Relaxed crystal structures

Li5Ca2Pu3N7 (R3m), relaxed in r2SCAN:
{"group": "R3m", "cell": {"a": 3.499, "c": 60.141}, "sites": [["Pu", "3a", 0, 0, 0.4072], ["Pu", "3a", 0, 0, 0.1685], ["Pu", "3a", 0, 0, 0.2643], ["Ca", "3a", 0, 0, 0.7879], ["Ca", "3a", 0, 0, 0.5497], ["Li", "3a", 0, 0, 0.3357], ["Li", "3a", 0, 0, 0.6866], ["Li", "3a", 0, 0, 0.0377], ["Li", "3a", 0, 0, 0.9671], ["Li", "3a", 0, 0, 0.6515], ["N", "3a", 0, 0, 0.0024], ["N", "3a", 0, 0, 0.7201], ["N", "3a", 0, 0, 0.0947], ["N", "3a", 0, 0, 0.481], ["N", "3a", 0, 0, 0.8558], ["N", "3a", 0, 0, 0.9102], ["N", "3a", 0, 0, 0.618]]}
